Relaxed surfaces of Ni3Cu7 (R-3m)

Miller indices refer to the conventional cell with roughly a = 2.5 Å, c = 61.4 Å. A slab's termination, or an adsorbate's site, needn't be the most stable one. Unless it was free, the lattice is the bulk crystal's, which may come from another functional.

A (0001) slab (14 Cu and 6 Ni atoms, net moment 0.1 μB), relaxed in r2SCAN with the first 16 atoms held:
20
Lattice="2.506 0 0 -1.253 2.1702 0 0 0 53.0362" pbc="T T F"
Cu 0 0 11.22
Cu 0 1.447 13.296
Ni 1.253 0.723 15.34
Ni 0 0 17.312
Ni 0 1.447 19.285
Cu 1.253 0.723 21.329
Cu 0 0 23.405
Cu 0 1.447 25.481
Cu 1.253 0.723 27.555
Cu 0 0 29.629
Cu 0 1.447 31.705
Cu 1.253 0.723 33.781
Ni 0 0 35.825
Ni 0 1.447 37.797
Ni 1.253 0.723 39.77
Cu 0 0 41.814
Cu 0 1.447 7.086
Cu 1.253 0.723 9.144
Cu 0 1.447 43.885
Cu 1.253 0.723 45.942

A (0001) slab with Cl added as an adsorbate (1 Cl, 56 Cu and 24 Ni atoms, net moment 0.1 μB), relaxed in r2SCAN with the first 72 atoms held:
81
Lattice="5.0119 0 0 -2.506 4.3404 0 0 0 53.0362" pbc="T T F"
Cu 0 1.447 5.836
Cu 2.506 1.447 5.836
Cu -1.253 3.617 5.836
Cu 1.253 3.617 5.836
Cu 1.253 0.723 7.894
Cu 3.759 0.723 7.894
Cu 0 2.894 7.894
Cu 2.506 2.894 7.894
Cu 0 0 9.97
Cu 2.506 0 9.97
Cu -1.253 2.17 9.97
Cu 1.253 2.17 9.97
Cu 0 1.447 12.046
Cu 2.506 1.447 12.046
Cu -1.253 3.617 12.046
Cu 1.253 3.617 12.046
Ni 1.253 0.723 14.09
Ni 3.759 0.723 14.09
Ni 0 2.894 14.09
Ni 2.506 2.894 14.09
Ni 0 0 16.062
Ni 2.506 0 16.062
Ni -1.253 2.17 16.062
Ni 1.253 2.17 16.062
Ni 0 1.447 18.035
Ni 2.506 1.447 18.035
Ni -1.253 3.617 18.035
Ni 1.253 3.617 18.035
Cu 1.253 0.723 20.079
Cu 3.759 0.723 20.079
Cu 0 2.894 20.079
Cu 2.506 2.894 20.079
Cu 0 0 22.155
Cu 2.506 0 22.155
Cu -1.253 2.17 22.155
Cu 1.253 2.17 22.155
Cu 0 1.447 24.231
Cu 2.506 1.447 24.231
Cu -1.253 3.617 24.231
Cu 1.253 3.617 24.231
Cu 1.253 0.723 26.305
Cu 3.759 0.723 26.305
Cu 0 2.894 26.305
Cu 2.506 2.894 26.305
Cu 0 0 28.379
Cu 2.506 0 28.379
Cu -1.253 2.17 28.379
Cu 1.253 2.17 28.379
Cu 0 1.447 30.455
Cu 2.506 1.447 30.455
Cu -1.253 3.617 30.455
Cu 1.253 3.617 30.455
Cu 1.253 0.723 32.531
Cu 3.759 0.723 32.531
Cu 0 2.894 32.531
Cu 2.506 2.894 32.531
Ni 0 0 34.575
Ni 2.506 0 34.575
Ni -1.253 2.17 34.575
Ni 1.253 2.17 34.575
Ni 0 1.447 36.547
Ni 2.506 1.447 36.547
Ni -1.253 3.617 36.547
Ni 1.253 3.617 36.547
Ni 1.253 0.723 38.52
Ni 3.759 0.723 38.52
Ni 0 2.894 38.52
Ni 2.506 2.894 38.52
Cu 0 0 40.564
Cu 2.506 0 40.564
Cu -1.253 2.17 40.564
Cu 1.253 2.17 40.564
Cu 0 1.438 42.618
Cu -1.26 3.621 42.618
Cu 1.26 3.621 42.618
Cu 2.506 1.447 42.708
Cu 0 2.894 44.594
Cu 1.267 0.732 44.729
Cu 3.745 0.732 44.729
Cu 2.506 2.877 44.729
Cl 0 0 46.593

A (0001) slab with Cl added as an adsorbate (1 Cl, 56 Cu and 24 Ni atoms, net moment 0.5 μB), relaxed in r2SCAN with the first 72 atoms held:
81
Lattice="5.0119 0 0 -2.506 4.3404 0 0 0 53.0362" pbc="T T F"
Cu 1.253 0.723 5.844
Cu 3.759 0.723 5.844
Cu 0 2.894 5.844
Cu 2.506 2.894 5.844
Cu 0 1.447 7.901
Cu 2.506 1.447 7.901
Cu -1.253 3.617 7.901
Cu 1.253 3.617 7.901
Cu 0 0 9.973
Cu 2.506 0 9.973
Cu -1.253 2.17 9.973
Cu 1.253 2.17 9.973
Ni 1.253 0.723 12.016
Ni 3.759 0.723 12.016
Ni 0 2.894 12.016
Ni 2.506 2.894 12.016
Ni 0 1.447 13.989
Ni 2.506 1.447 13.989
Ni -1.253 3.617 13.989
Ni 1.253 3.617 13.989
Ni 0 0 15.961
Ni 2.506 0 15.961
Ni -1.253 2.17 15.961
Ni 1.253 2.17 15.961
Cu 1.253 0.723 18.005
Cu 3.759 0.723 18.005
Cu 0 2.894 18.005
Cu 2.506 2.894 18.005
Cu 0 1.447 20.082
Cu 2.506 1.447 20.082
Cu -1.253 3.617 20.082
Cu 1.253 3.617 20.082
Cu 0 0 22.158
Cu 2.506 0 22.158
Cu -1.253 2.17 22.158
Cu 1.253 2.17 22.158
Cu 1.253 0.723 24.231
Cu 3.759 0.723 24.231
Cu 0 2.894 24.231
Cu 2.506 2.894 24.231
Cu 0 1.447 26.305
Cu 2.506 1.447 26.305
Cu -1.253 3.617 26.305
Cu 1.253 3.617 26.305
Cu 0 0 28.381
Cu 2.506 0 28.381
Cu -1.253 2.17 28.381
Cu 1.253 2.17 28.381
Cu 1.253 0.723 30.458
Cu 3.759 0.723 30.458
Cu 0 2.894 30.458
Cu 2.506 2.894 30.458
Ni 0 1.447 32.501
Ni 2.506 1.447 32.501
Ni -1.253 3.617 32.501
Ni 1.253 3.617 32.501
Ni 0 0 34.474
Ni 2.506 0 34.474
Ni -1.253 2.17 34.474
Ni 1.253 2.17 34.474
Ni 1.253 0.723 36.446
Ni 3.759 0.723 36.446
Ni 0 2.894 36.446
Ni 2.506 2.894 36.446
Cu 0 1.447 38.49
Cu 2.506 1.447 38.49
Cu -1.253 3.617 38.49
Cu 1.253 3.617 38.49
Cu 0 0 40.567
Cu 2.506 0 40.567
Cu -1.253 2.17 40.567
Cu 1.253 2.17 40.567
Cu 1.246 0.719 42.617
Cu 3.766 0.719 42.617
Cu 2.506 2.902 42.617
Cu 0 2.894 42.706
Cu 2.506 1.447 44.59
Cu 0 1.462 44.722
Cu -1.24 3.609 44.722
Cu 1.24 3.609 44.722
Cl 0 0 46.587

A (0001) slab with Cl added as an adsorbate (1 Cl, 56 Cu and 24 Ni atoms, net moment 0.1 μB), relaxed in r2SCAN with the first 72 atoms held:
81
Lattice="5.0119 0 0 -2.506 4.3404 0 0 0 53.0362" pbc="T T F"
Cu 0 1.447 5.836
Cu 2.506 1.447 5.836
Cu -1.253 3.617 5.836
Cu 1.253 3.617 5.836
Cu 1.253 0.723 7.894
Cu 3.759 0.723 7.894
Cu 0 2.894 7.894
Cu 2.506 2.894 7.894
Cu 0 0 9.97
Cu 2.506 0 9.97
Cu -1.253 2.17 9.97
Cu 1.253 2.17 9.97
Cu 0 1.447 12.046
Cu 2.506 1.447 12.046
Cu -1.253 3.617 12.046
Cu 1.253 3.617 12.046
Ni 1.253 0.723 14.09
Ni 3.759 0.723 14.09
Ni 0 2.894 14.09
Ni 2.506 2.894 14.09
Ni 0 0 16.062
Ni 2.506 0 16.062
Ni -1.253 2.17 16.062
Ni 1.253 2.17 16.062
Ni 0 1.447 18.035
Ni 2.506 1.447 18.035
Ni -1.253 3.617 18.035
Ni 1.253 3.617 18.035
Cu 1.253 0.723 20.079
Cu 3.759 0.723 20.079
Cu 0 2.894 20.079
Cu 2.506 2.894 20.079
Cu 0 0 22.155
Cu 2.506 0 22.155
Cu -1.253 2.17 22.155
Cu 1.253 2.17 22.155
Cu 0 1.447 24.231
Cu 2.506 1.447 24.231
Cu -1.253 3.617 24.231
Cu 1.253 3.617 24.231
Cu 1.253 0.723 26.305
Cu 3.759 0.723 26.305
Cu 0 2.894 26.305
Cu 2.506 2.894 26.305
Cu 0 0 28.379
Cu 2.506 0 28.379
Cu -1.253 2.17 28.379
Cu 1.253 2.17 28.379
Cu 0 1.447 30.455
Cu 2.506 1.447 30.455
Cu -1.253 3.617 30.455
Cu 1.253 3.617 30.455
Cu 1.253 0.723 32.531
Cu 3.759 0.723 32.531
Cu 0 2.894 32.531
Cu 2.506 2.894 32.531
Ni 0 0 34.575
Ni 2.506 0 34.575
Ni -1.253 2.17 34.575
Ni 1.253 2.17 34.575
Ni 0 1.447 36.547
Ni 2.506 1.447 36.547
Ni -1.253 3.617 36.547
Ni 1.253 3.617 36.547
Ni 1.253 0.723 38.52
Ni 3.759 0.723 38.52
Ni 0 2.894 38.52
Ni 2.506 2.894 38.52
Cu 0 0 40.564
Cu 2.506 0 40.564
Cu -1.253 2.17 40.564
Cu 1.253 2.17 40.564
Cu 0 1.447 42.613
Cu 2.506 1.439 42.646
Cu -1.246 3.621 42.646
Cu 1.246 3.621 42.646
Cu 2.506 2.894 44.628
Cu 1.266 0.716 44.713
Cu 3.746 0.716 44.713
Cu 0 2.908 44.713
Cl 0 1.447 46.588

A (0001) slab with OH added as an adsorbate (56 Cu, 1 H, 24 Ni and 1 O atoms), relaxed in r2SCAN with the first 72 atoms held:
82
Lattice="5.0119 0 0 -2.506 4.3404 0 0 0 53.0362" pbc="T T F"
Cu 0 1.447 5.836
Cu 2.506 1.447 5.836
Cu -1.253 3.617 5.836
Cu 1.253 3.617 5.836
Cu 1.253 0.723 7.894
Cu 3.759 0.723 7.894
Cu 0 2.894 7.894
Cu 2.506 2.894 7.894
Cu 0 0 9.97
Cu 2.506 0 9.97
Cu -1.253 2.17 9.97
Cu 1.253 2.17 9.97
Cu 0 1.447 12.046
Cu 2.506 1.447 12.046
Cu -1.253 3.617 12.046
Cu 1.253 3.617 12.046
Ni 1.253 0.723 14.09
Ni 3.759 0.723 14.09
Ni 0 2.894 14.09
Ni 2.506 2.894 14.09
Ni 0 0 16.062
Ni 2.506 0 16.062
Ni -1.253 2.17 16.062
Ni 1.253 2.17 16.062
Ni 0 1.447 18.035
Ni 2.506 1.447 18.035
Ni -1.253 3.617 18.035
Ni 1.253 3.617 18.035
Cu 1.253 0.723 20.079
Cu 3.759 0.723 20.079
Cu 0 2.894 20.079
Cu 2.506 2.894 20.079
Cu 0 0 22.155
Cu 2.506 0 22.155
Cu -1.253 2.17 22.155
Cu 1.253 2.17 22.155
Cu 0 1.447 24.231
Cu 2.506 1.447 24.231
Cu -1.253 3.617 24.231
Cu 1.253 3.617 24.231
Cu 1.253 0.723 26.305
Cu 3.759 0.723 26.305
Cu 0 2.894 26.305
Cu 2.506 2.894 26.305
Cu 0 0 28.379
Cu 2.506 0 28.379
Cu -1.253 2.17 28.379
Cu 1.253 2.17 28.379
Cu 0 1.447 30.455
Cu 2.506 1.447 30.455
Cu -1.253 3.617 30.455
Cu 1.253 3.617 30.455
Cu 1.253 0.723 32.531
Cu 3.759 0.723 32.531
Cu 0 2.894 32.531
Cu 2.506 2.894 32.531
Ni 0 0 34.575
Ni 2.506 0 34.575
Ni -1.253 2.17 34.575
Ni 1.253 2.17 34.575
Ni 0 1.447 36.547
Ni 2.506 1.447 36.547
Ni -1.253 3.617 36.547
Ni 1.253 3.617 36.547
Ni 1.253 0.723 38.52
Ni 3.759 0.723 38.52
Ni 0 2.894 38.52
Ni 2.506 2.894 38.52
Cu 0 0 40.564
Cu 2.506 0 40.564
Cu -1.253 2.17 40.564
Cu 1.253 2.17 40.564
Cu 0 1.436 42.619
Cu -1.263 3.623 42.619
Cu 1.263 3.623 42.619
Cu 2.506 1.448 42.708
Cu 0 2.894 44.582
Cu 1.287 0.744 44.738
Cu 3.725 0.744 44.738
Cu 2.506 2.855 44.739
O 0 0.003 46.102
H 0 0.01 47.062

A (0001) slab with OH added as an adsorbate (56 Cu, 1 H, 24 Ni and 1 O atoms), relaxed in r2SCAN with the first 72 atoms held:
82
Lattice="5.0119 0 0 -2.506 4.3404 0 0 0 53.0362" pbc="T T F"
Cu 0 1.447 5.836
Cu 2.506 1.447 5.836
Cu -1.253 3.617 5.836
Cu 1.253 3.617 5.836
Cu 1.253 0.723 7.894
Cu 3.759 0.723 7.894
Cu 0 2.894 7.894
Cu 2.506 2.894 7.894
Cu 0 0 9.97
Cu 2.506 0 9.97
Cu -1.253 2.17 9.97
Cu 1.253 2.17 9.97
Cu 0 1.447 12.046
Cu 2.506 1.447 12.046
Cu -1.253 3.617 12.046
Cu 1.253 3.617 12.046
Ni 1.253 0.723 14.09
Ni 3.759 0.723 14.09
Ni 0 2.894 14.09
Ni 2.506 2.894 14.09
Ni 0 0 16.062
Ni 2.506 0 16.062
Ni -1.253 2.17 16.062
Ni 1.253 2.17 16.062
Ni 0 1.447 18.035
Ni 2.506 1.447 18.035
Ni -1.253 3.617 18.035
Ni 1.253 3.617 18.035
Cu 1.253 0.723 20.079
Cu 3.759 0.723 20.079
Cu 0 2.894 20.079
Cu 2.506 2.894 20.079
Cu 0 0 22.155
Cu 2.506 0 22.155
Cu -1.253 2.17 22.155
Cu 1.253 2.17 22.155
Cu 0 1.447 24.231
Cu 2.506 1.447 24.231
Cu -1.253 3.617 24.231
Cu 1.253 3.617 24.231
Cu 1.253 0.723 26.305
Cu 3.759 0.723 26.305
Cu 0 2.894 26.305
Cu 2.506 2.894 26.305
Cu 0 0 28.379
Cu 2.506 0 28.379
Cu -1.253 2.17 28.379
Cu 1.253 2.17 28.379
Cu 0 1.447 30.455
Cu 2.506 1.447 30.455
Cu -1.253 3.617 30.455
Cu 1.253 3.617 30.455
Cu 1.253 0.723 32.531
Cu 3.759 0.723 32.531
Cu 0 2.894 32.531
Cu 2.506 2.894 32.531
Ni 0 0 34.575
Ni 2.506 0 34.575
Ni -1.253 2.17 34.575
Ni 1.253 2.17 34.575
Ni 0 1.447 36.547
Ni 2.506 1.447 36.547
Ni -1.253 3.617 36.547
Ni 1.253 3.617 36.547
Ni 1.253 0.723 38.52
Ni 3.759 0.723 38.52
Ni 0 2.894 38.52
Ni 2.506 2.894 38.52
Cu 0 0 40.564
Cu 2.506 0 40.564
Cu -1.253 2.17 40.564
Cu 1.253 2.17 40.564
Cu 0 1.447 42.627
Cu 2.506 1.436 42.643
Cu -1.244 3.623 42.643
Cu 1.243 3.623 42.643
Cu 2.506 2.894 44.609
Cu 1.282 0.707 44.726
Cu 3.73 0.707 44.725
Cu 0 2.927 44.726
O -0.002 1.446 46.116
H -0.005 1.446 47.076
